Relaxed structures from a DFT study of Os on In's site in In2O3 (Ia-3)

They can include metastable forms and reference structures, such as a clean host or a free molecule. Learned potentials proposed many of the starting structures, and made any amorphous part.

A periodic cell (In63O96Os, charge +1, net moment 2 μB), relaxed in DD-r2SCAN (23.2% exact exchange):
160
Lattice="-10.079 0 10.079 -10.079 0 -10.079 0 -10.079 -10.079" pbc="T T T"
O -8.939 -8.971 -16.671
O -11.746 -8.804 -16.339
In -10.077 -7.56 -15.459
In -7.567 -9.742 -15.113
O -13.543 -8.891 -14.019
O -11.18 -6.596 -13.95
O -8.982 -8.526 -13.931
O -6.233 -8.973 -13.561
In -12.595 -7.56 -12.596
In -7.56 -7.559 -12.598
In -10.413 -5.034 -12.596
O -11.265 -8.97 -11.633
O -8.887 -6.146 -11.636
O -14.011 -8.523 -11.273
O -6.138 -6.592 -11.265
O -11.186 -3.482 -11.268
O -8.513 -8.888 -11.178
O -3.94 -8.523 -11.246
O -11.633 -6.227 -11.196
In -10.074 -7.56 -10.417
In -12.598 -9.739 -10.076
In -2.532 -9.74 -10.086
In -7.553 -5.376 -10.083
In -12.6 -4.7 -10.081
In -15.12 -7.561 -9.738
In -5.043 -7.559 -9.737
In -10.071 -2.525 -9.746
O -16.68 -8.894 -8.968
O -6.557 -8.893 -8.967
O -13.563 -6.229 -8.976
O -8.516 -3.853 -8.971
O -11.629 -1.173 -8.98
O -11.182 -8.521 -8.888
O -8.949 -6.597 -8.891
O -3.374 -6.315 -8.857
O -14.009 -3.482 -8.893
O -1.207 -8.456 -8.843
O -13.932 -8.974 -8.521
O -3.779 -8.898 -8.452
O -16.317 -6.149 -8.521
O -6.181 -6.147 -8.525
O -11.264 -3.923 -8.522
O -8.887 -1.101 -8.53
In -17.646 -7.563 -7.562
In -12.6 -7.559 -7.559
In -7.553 -7.556 -7.556
Os -2.521 -7.559 -7.559
In -14.78 -5.041 -7.563
In -9.737 -5.038 -7.558
In -12.598 -2.519 -7.564
In -7.56 -2.52 -7.559
In -10.424 -0.005 -7.587
In -5.37 -10.068 -7.544
In -4.696 -5.035 -7.531
O -1.262 -6.221 -6.665
O -8.882 -8.97 -6.597
O -11.268 -6.144 -6.597
O -16.313 -3.937 -6.598
O -6.234 -3.939 -6.588
O -13.928 -1.103 -6.609
O -3.834 -6.663 -6.274
O -16.25 -8.522 -6.226
O -6.134 -8.508 -6.23
O -14.018 -6.598 -6.229
O -8.985 -3.471 -6.23
O -11.191 -1.5 -6.226
O -11.636 -8.89 -6.142
O -18.642 -6.226 -6.15
O -8.519 -6.225 -6.149
O -3.492 -3.867 -6.138
O -13.559 -3.845 -6.15
O -6.604 -1.187 -6.146
In -10.079 -7.557 -5.379
In -15.123 -2.524 -5.383
In -5.05 -2.515 -5.372
In -12.621 -0.337 -5.051
In -7.559 -9.737 -5.035
In -12.601 -5.38 -5.041
In -2.509 -5.378 -5.031
In -17.647 -4.698 -5.042
In -7.569 -4.697 -5.032
In -15.125 -7.559 -4.701
In -5.025 -7.573 -4.703
In -10.084 -2.508 -4.699
O -13.566 -8.892 -3.922
O -16.686 -6.23 -3.939
O -6.588 -6.234 -3.945
O -1.551 -3.851 -3.936
O -11.639 -3.843 -3.938
O -16.225 -3.485 -3.853
O -14.018 -1.556 -3.854
O -8.527 -1.189 -3.929
O -8.974 -8.52 -3.846
O -11.188 -6.596 -3.845
O -6.151 -3.483 -3.847
O -3.934 -1.558 -3.849
O -6.221 -8.974 -3.485
O -3.853 -6.152 -3.513
O -13.934 -6.148 -3.484
O -18.968 -3.931 -3.484
O -8.895 -3.931 -3.483
O -11.278 -1.091 -3.493
In -9.738 -10.076 -2.513
In -12.604 -7.559 -2.521
In -7.56 -7.559 -2.519
In -15.459 -5.036 -2.527
In -10.423 -5.035 -2.523
In -5.382 -5.043 -2.525
In -17.635 -2.518 -2.523
In -12.6 -2.52 -2.519
In -7.564 -2.522 -2.515
In -2.521 -2.52 -2.519
In -14.776 -0.005 -2.516
In -9.74 -0.003 -2.512
In -4.707 -0.005 -2.521
O -8.899 -6.144 -1.554
O -3.85 -3.94 -1.565
O -16.304 -1.109 -1.555
O -6.231 -1.109 -1.555
O -11.268 -8.967 -1.525
O -13.921 -3.949 -1.545
O -6.146 -6.599 -1.193
O -11.182 -3.484 -1.184
O -19.048 -1.557 -1.191
O -8.974 -1.555 -1.185
O -8.532 -8.884 -1.094
O -11.656 -6.228 -1.098
O -16.672 -3.851 -1.109
O -6.597 -3.853 -1.106
O -13.56 -1.197 -1.101
O -3.49 -1.189 -1.102
In -10.095 -7.546 -0.335
In -15.115 -2.532 -0.339
In -5.045 -2.527 -0.341
In -7.561 -5.382 -0.003
In -12.578 -4.703 0.012
In -17.63 -0.343 -0.006
In -7.552 -0.342 0.004
In -10.076 -2.516 0.344
O -8.527 -3.856 1.105
O -11.64 -1.195 1.111
O -8.986 -6.611 1.191
O -14.008 -3.54 1.188
O -16.214 -1.568 1.192
O -6.134 -1.547 1.196
O -11.271 -3.937 1.571
O -8.886 -1.103 1.56
In -9.75 -5.051 2.506
In -12.602 -2.521 2.526
In -7.56 -2.52 2.52
In -15.462 -0.001 2.52
In -10.419 0.001 2.524
O -13.935 -1.117 3.483
O -8.986 -3.492 3.844
O -11.19 -1.558 3.854
O -6.593 -1.183 3.935
In -12.599 -0.34 5.043
In -10.075 -2.513 5.382
O -8.523 -1.186 6.146
O -11.27 -1.1 6.605

A periodic cell (In63O96Os, charge +3, net moment 2 μB), relaxed in r2SCAN:
160
Lattice="-10.1569 0 10.1569 -10.1569 0 -10.1569 0 -10.1569 -10.1569" pbc="T T T"
In -10.481 -10.139 -17.741
O -8.963 -9.029 -16.807
O -11.734 -8.947 -16.399
In -10.139 -7.597 -15.562
In -7.618 -9.815 -15.235
O -13.667 -8.946 -14.123
O -9.04 -8.593 -14.038
O -11.278 -6.645 -14.037
O -6.274 -9.029 -13.662
In -14.893 -10.154 -12.695
In -4.756 -10.139 -12.728
In -12.694 -7.614 -12.685
In -7.632 -7.61 -12.706
In -10.488 -5.086 -12.7
O -11.344 -9.039 -11.724
O -8.954 -6.196 -11.718
O -14.116 -8.589 -11.356
O -6.169 -6.664 -11.385
O -11.283 -3.485 -11.358
O -8.562 -8.957 -11.258
O -3.842 -8.632 -11.252
O -11.722 -6.254 -11.27
In -10.156 -7.621 -10.491
In -12.697 -9.82 -10.156
Os -2.54 -9.835 -10.156
In -7.616 -5.426 -10.163
In -12.697 -4.721 -10.156
In -15.237 -7.621 -9.821
In -5.098 -7.572 -9.842
In -10.1 -2.588 -9.849
O -11.829 -1.043 -9.182
O -16.831 -8.957 -9.055
O -1.238 -8.632 -9.061
O -6.53 -8.969 -9.037
O -11.278 -8.589 -8.956
O -9.028 -6.653 -8.953
O -13.672 -6.254 -9.043
O -3.51 -6.344 -9.041
O -8.575 -3.892 -9.035
O -14.11 -3.485 -8.955
O -3.687 -9.264 -8.795
O -14.05 -9.039 -8.589
O -16.44 -6.196 -8.594
O -6.269 -6.194 -8.596
O -11.345 -3.87 -8.594
O -9.04 -1.128 -8.613
In -10.5 -10.154 -7.617
In -17.761 -7.61 -7.607
In -12.7 -7.614 -7.628
In -7.605 -7.61 -7.607
In -2.502 -7.56 -7.594
In -14.905 -5.086 -7.613
In -9.811 -5.072 -7.614
In -4.747 -5.071 -7.601
In -12.724 -2.56 -7.584
In -7.621 -2.539 -7.608
O -11.357 -6.174 -6.658
O -16.437 -3.961 -6.652
O -14.039 -1.077 -6.685
O -8.941 -9.038 -6.648
O -1.186 -6.182 -6.638
O -6.282 -3.961 -6.639
O -16.354 -8.593 -6.275
O -6.159 -8.601 -6.295
O -3.96 -6.666 -6.289
O -14.116 -6.645 -6.275
O -9.052 -3.497 -6.282
O -11.294 -1.553 -6.333
O -11.727 -8.946 -6.19
O -18.74 -6.273 -6.193
O -8.586 -6.275 -6.19
O -13.683 -3.872 -6.187
O -3.514 -3.883 -6.179
O -6.654 -1.195 -6.196
In -10.156 -7.614 -5.432
In -15.249 -2.541 -5.415
In -5.079 -2.533 -5.411
In -7.618 -9.812 -5.078
In -12.694 -5.416 -5.091
In -2.543 -5.416 -5.065
In -17.775 -4.735 -5.078
In -7.618 -4.73 -5.078
In -12.706 -0.324 -5.077
In -15.254 -7.597 -4.75
In -5.08 -7.614 -4.724
In -10.158 -2.533 -4.745
O -16.81 -6.273 -3.963
O -6.65 -6.275 -3.966
O -11.723 -3.883 -3.976
O -1.554 -3.872 -3.969
O -8.583 -1.195 -3.959
O -13.659 -8.947 -3.913
O -9.078 -8.601 -3.86
O -11.276 -6.666 -3.867
O -16.348 -3.511 -3.881
O -6.185 -3.497 -3.874
O -14.118 -1.561 -3.901
O -3.943 -1.553 -3.823
O -6.295 -9.038 -3.508
O -14.05 -6.182 -3.518
O -3.879 -6.174 -3.498
O -19.113 -3.961 -3.504
O -8.954 -3.961 -3.516
O -11.351 -1.115 -3.539
In -12.735 -7.56 -2.561
In -10.49 -5.071 -2.554
In -2.513 -2.56 -2.572
In -7.632 -7.61 -2.548
In -15.583 -5.063 -2.546
In -5.426 -5.072 -2.541
In -17.751 -2.551 -2.545
In -12.698 -2.544 -2.548
In -7.616 -2.539 -2.547
In -9.812 -0.002 -2.536
O -8.968 -6.194 -1.56
O -14.027 -3.978 -1.564
O -3.892 -3.87 -1.562
O -16.438 -1.106 -1.566
O -6.196 -1.128 -1.542
O -11.55 -9.264 -1.361
O -6.209 -6.653 -1.202
O -11.269 -3.538 -1.203
O -19.176 -1.583 -1.203
O -9.016 -1.571 -1.198
O -8.706 -8.969 -1.119
O -11.727 -6.344 -1.114
O -16.797 -3.888 -1.111
O -6.662 -3.892 -1.121
O -13.665 -1.207 -1.123
O -3.408 -1.043 -0.974
In -10.139 -7.572 -0.313
In -5.137 -2.588 -0.307
In -15.233 -2.541 -0.335
In -7.62 -5.426 0.007
In -12.697 -4.743 0.001
In -17.78 -0.34 -0.002
In -7.614 -0.34 0.004
In -10.16 -2.541 0.337
O -8.596 -3.888 1.112
O -11.729 -1.207 1.124
O -9.068 -6.664 1.229
O -14.124 -3.538 1.204
O -16.378 -1.571 1.2
O -6.218 -1.583 1.205
O -11.366 -3.977 1.565
O -8.956 -1.106 1.567
In -9.811 -5.063 2.547
In -7.643 -2.551 2.546
In -12.696 -2.544 2.549
In -15.581 -0.002 2.537
In -5.47 -0.052 2.557
O -14.042 -1.116 3.54
O -9.046 -3.512 3.883
O -11.276 -1.561 3.902
O -6.661 -1.212 3.973
In -12.688 -0.324 5.079
In -10.145 -2.541 5.416
O -8.576 -1.212 6.186
O -11.355 -1.077 6.686
In -9.767 -0.052 7.601

A periodic cell (In63O96Os, charge +2, net moment 3 μB), relaxed in r2SCAN:
160
Lattice="-10.1569 0 10.1569 -10.1569 0 -10.1569 0 -10.1569 -10.1569" pbc="T T T"
O -9.025 -9.037 -16.8
O -11.877 -8.874 -16.476
In -10.138 -7.627 -15.574
In -7.617 -9.823 -15.223
O -13.649 -8.967 -14.125
O -11.278 -6.644 -14.101
O -9.047 -8.594 -14.037
O -6.275 -9.039 -13.659
In -12.693 -7.625 -12.698
In -7.619 -7.618 -12.695
In -10.493 -5.067 -12.694
O -11.348 -9.035 -11.729
O -8.963 -6.196 -11.732
O -14.116 -8.588 -11.361
O -6.191 -6.642 -11.353
O -11.275 -3.503 -11.352
O -8.572 -8.956 -11.262
O -3.959 -8.591 -11.29
O -11.726 -6.271 -11.306
In -10.151 -7.619 -10.499
In -12.693 -9.814 -10.154
In -2.55 -9.817 -10.176
In -7.62 -5.413 -10.168
In -12.698 -4.736 -10.163
In -15.234 -7.622 -9.813
In -5.099 -7.609 -9.817
In -10.146 -2.541 -9.822
O -16.809 -8.966 -9.034
O -6.59 -8.966 -9.026
O -11.269 -8.584 -8.96
O -9.009 -6.647 -8.964
O -13.664 -6.275 -9.045
O -8.582 -3.883 -9.038
O -14.114 -3.506 -8.965
O -11.724 -1.134 -9.036
O -1.242 -8.438 -8.873
O -3.36 -6.362 -8.915
O -14.04 -9.046 -8.583
O -16.441 -6.199 -8.587
O -6.213 -6.199 -8.591
O -11.35 -3.929 -8.588
O -8.961 -1.111 -8.593
O -3.796 -8.916 -8.438
In -10.501 -10.155 -7.613
In -17.778 -7.622 -7.625
In -12.697 -7.618 -7.617
In -7.616 -7.614 -7.609
Os -2.54 -7.618 -7.617
In -14.894 -5.081 -7.621
In -9.815 -5.072 -7.616
In -4.74 -5.059 -7.607
In -12.705 -2.537 -7.621
In -7.619 -2.539 -7.617
In -10.498 -0.02 -7.626
O -1.285 -6.32 -6.796
O -11.354 -6.19 -6.651
O -16.442 -3.969 -6.651
O -14.046 -1.11 -6.665
O -8.953 -9.036 -6.647
O -6.277 -3.968 -6.641
O -3.839 -6.797 -6.361
O -16.386 -8.588 -6.27
O -6.189 -8.57 -6.268
O -14.125 -6.652 -6.274
O -9.052 -3.493 -6.278
O -11.288 -1.51 -6.269
O -11.731 -8.961 -6.189
O -18.805 -6.27 -6.208
O -8.585 -6.269 -6.2
O -13.667 -3.874 -6.198
O -3.513 -3.945 -6.198
O -6.655 -1.195 -6.196
In -10.16 -7.614 -5.421
In -15.247 -2.552 -5.421
In -5.091 -2.538 -5.412
In -7.631 -9.814 -5.067
In -12.701 -5.422 -5.08
In -2.531 -5.418 -5.058
In -17.787 -4.734 -5.081
In -7.63 -4.733 -5.072
In -12.732 -0.358 -5.077
In -5.08 -7.653 -4.72
In -15.243 -7.617 -4.735
In -10.161 -2.528 -4.734
O -16.822 -6.279 -3.972
O -6.639 -6.286 -3.977
O -11.731 -3.873 -3.968
O -1.564 -3.881 -3.967
O -8.592 -1.196 -3.958
O -13.668 -8.965 -3.928
O -9.048 -8.584 -3.872
O -11.279 -6.648 -3.873
O -16.358 -3.513 -3.882
O -6.199 -3.513 -3.882
O -14.132 -1.575 -3.883
O -3.962 -1.576 -3.882
O -3.888 -6.209 -3.567
O -6.275 -9.052 -3.503
O -14.046 -6.201 -3.505
O -19.119 -3.959 -3.512
O -8.963 -3.957 -3.512
O -11.365 -1.101 -3.519
In -10.502 -5.068 -2.551
In -9.814 -10.154 -2.527
In -12.701 -7.61 -2.536
In -7.619 -7.618 -2.539
In -15.581 -5.072 -2.55
In -5.424 -5.082 -2.55
In -17.773 -2.537 -2.541
In -12.697 -2.539 -2.539
In -7.621 -2.542 -2.536
In -2.54 -2.539 -2.538
In -14.893 -0.011 -2.526
In -9.813 -0.006 -2.528
In -4.745 -0.012 -2.54
O -8.963 -6.184 -1.574
O -14.029 -3.978 -1.558
O -3.879 -3.973 -1.585
O -16.432 -1.122 -1.565
O -6.275 -1.12 -1.565
O -11.349 -9.027 -1.509
O -6.189 -6.652 -1.205
O -11.263 -3.503 -1.195
O -19.195 -1.566 -1.195
O -9.036 -1.565 -1.195
O -8.599 -8.95 -1.1
O -11.745 -6.269 -1.109
O -16.802 -3.883 -1.12
O -6.645 -3.883 -1.121
O -13.663 -1.206 -1.109
O -3.516 -1.197 -1.11
In -10.157 -7.583 -0.358
In -15.233 -2.551 -0.343
In -5.086 -2.55 -0.344
In -7.606 -5.422 -0.01
In -12.662 -4.72 0
In -17.765 -0.345 -0.006
In -7.607 -0.344 0.004
In -10.148 -2.527 0.344
O -8.583 -3.884 1.106
O -11.728 -1.205 1.121
O -9.049 -6.666 1.191
O -14.106 -3.569 1.192
O -16.342 -1.586 1.201
O -6.181 -1.559 1.208
O -11.349 -3.969 1.588
O -8.952 -1.11 1.574
In -9.8 -5.078 2.505
In -12.69 -2.542 2.544
In -7.619 -2.539 2.54
In -15.579 -0.007 2.539
In -5.438 -0.001 2.575
O -14.044 -1.15 3.511
O -9.057 -3.52 3.872
O -11.28 -1.573 3.888
O -6.654 -1.195 3.974
In -12.696 -0.343 5.086
In -10.152 -2.528 5.424
O -8.593 -1.196 6.201
O -11.359 -1.106 6.665

A periodic cell (In63O96Os, charge +1, net moment 2 μB), relaxed in r2SCAN:
160
Lattice="-10.1569 0 10.1569 -10.1569 0 -10.1569 0 -10.1569 -10.1569" pbc="T T T"
O -9.007 -9.041 -16.801
O -11.837 -8.874 -16.469
In -10.155 -7.621 -15.578
In -7.624 -9.818 -15.23
O -13.646 -8.961 -14.126
O -11.267 -6.648 -14.059
O -9.049 -8.592 -14.039
O -6.279 -9.04 -13.665
In -12.691 -7.618 -12.694
In -7.618 -7.618 -12.695
In -10.493 -5.073 -12.693
O -11.35 -9.039 -11.724
O -8.958 -6.196 -11.726
O -14.117 -8.587 -11.359
O -6.188 -6.644 -11.352
O -11.274 -3.508 -11.354
O -8.577 -8.959 -11.265
O -3.97 -8.588 -11.332
O -11.724 -6.274 -11.284
In -10.152 -7.618 -10.498
In -12.695 -9.814 -10.154
In -2.553 -9.816 -10.164
In -7.612 -5.418 -10.161
In -12.697 -4.736 -10.159
In -15.237 -7.62 -9.813
In -5.082 -7.614 -9.812
In -10.148 -2.545 -9.821
O -16.81 -8.964 -9.037
O -6.606 -8.962 -9.035
O -11.27 -8.586 -8.958
O -9.017 -6.65 -8.961
O -13.668 -6.276 -9.043
O -8.581 -3.884 -9.039
O -14.116 -3.508 -8.963
O -11.719 -1.182 -9.048
O -1.223 -8.517 -8.909
O -3.4 -6.361 -8.922
O -14.04 -9.042 -8.586
O -16.443 -6.198 -8.585
O -6.23 -6.195 -8.59
O -11.35 -3.953 -8.586
O -8.956 -1.111 -8.594
O -3.806 -8.958 -8.511
In -10.5 -10.156 -7.613
In -5.411 -10.144 -7.601
In -17.783 -7.622 -7.62
In -12.697 -7.618 -7.617
In -7.611 -7.614 -7.614
Os -2.54 -7.618 -7.617
In -14.894 -5.08 -7.621
In -9.812 -5.077 -7.616
In -4.732 -5.074 -7.589
In -12.695 -2.539 -7.623
In -7.619 -2.539 -7.617
In -10.505 -0.005 -7.646
O -1.275 -6.277 -6.723
O -16.439 -3.966 -6.65
O -14.037 -1.113 -6.662
O -8.951 -9.037 -6.649
O -11.354 -6.193 -6.648
O -6.281 -3.968 -6.64
O -16.377 -8.586 -6.273
O -6.183 -8.572 -6.276
O -3.858 -6.719 -6.325
O -14.124 -6.65 -6.276
O -9.053 -3.497 -6.277
O -11.279 -1.513 -6.273
O -11.726 -8.959 -6.191
O -18.788 -6.273 -6.199
O -8.584 -6.272 -6.198
O -13.663 -3.875 -6.199
O -3.518 -3.896 -6.186
O -6.656 -1.195 -6.196
In -10.157 -7.616 -5.421
In -15.24 -2.544 -5.425
In -5.089 -2.534 -5.414
In -7.618 -9.811 -5.074
In -12.699 -5.422 -5.08
In -2.528 -5.419 -5.07
In -17.785 -4.734 -5.082
In -7.628 -4.732 -5.071
In -12.718 -0.339 -5.091
In -15.242 -7.617 -4.736
In -5.063 -7.632 -4.74
In -10.162 -2.528 -4.735
O -13.67 -8.962 -3.951
O -16.817 -6.277 -3.969
O -6.64 -6.282 -3.974
O -11.731 -3.874 -3.966
O -1.564 -3.881 -3.964
O -8.592 -1.198 -3.957
O -9.042 -8.585 -3.877
O -11.277 -6.648 -3.875
O -16.353 -3.511 -3.885
O -6.2 -3.508 -3.878
O -14.124 -1.569 -3.886
O -3.963 -1.571 -3.88
O -6.267 -9.042 -3.511
O -14.044 -6.197 -3.51
O -3.883 -6.201 -3.541
O -19.116 -3.96 -3.51
O -8.966 -3.96 -3.509
O -11.364 -1.101 -3.519
In -9.813 -10.154 -2.532
In -12.703 -7.618 -2.54
In -7.619 -7.618 -2.539
In -15.58 -5.075 -2.547
In -10.505 -5.074 -2.542
In -5.424 -5.082 -2.545
In -17.771 -2.537 -2.543
In -12.697 -2.539 -2.539
In -7.623 -2.542 -2.534
In -2.54 -2.539 -2.539
In -14.889 -0.005 -2.535
In -9.814 -0.004 -2.531
In -4.744 -0.006 -2.541
O -8.97 -6.194 -1.567
O -14.03 -3.978 -1.558
O -3.881 -3.97 -1.578
O -16.429 -1.119 -1.568
O -6.279 -1.119 -1.568
O -11.354 -9.035 -1.536
O -6.196 -6.651 -1.201
O -11.27 -3.51 -1.191
O -19.194 -1.57 -1.199
O -9.041 -1.568 -1.193
O -8.597 -8.954 -1.103
O -11.748 -6.275 -1.108
O -16.802 -3.881 -1.12
O -6.65 -3.885 -1.116
O -13.664 -1.205 -1.111
O -3.517 -1.198 -1.113
In -10.174 -7.604 -0.337
In -15.232 -2.551 -0.343
In -5.084 -2.547 -0.344
In -7.619 -5.425 -0.003
In -12.675 -4.739 0.013
In -17.766 -0.347 -0.006
In -7.61 -0.345 0.004
In -10.154 -2.535 0.348
O -8.592 -3.888 1.116
O -11.731 -1.203 1.121
O -9.054 -6.664 1.199
O -14.115 -3.565 1.196
O -16.341 -1.582 1.2
O -6.182 -1.56 1.205
O -11.357 -3.966 1.585
O -8.955 -1.113 1.573
In -9.826 -5.091 2.524
In -12.699 -2.539 2.545
In -7.619 -2.539 2.54
In -15.582 -0.001 2.539
O -14.044 -1.126 3.509
O -9.055 -3.518 3.875
O -11.278 -1.571 3.885
O -6.645 -1.191 3.964
In -12.697 -0.343 5.082
In -10.153 -2.532 5.424
O -8.588 -1.194 6.195
O -11.356 -1.109 6.658
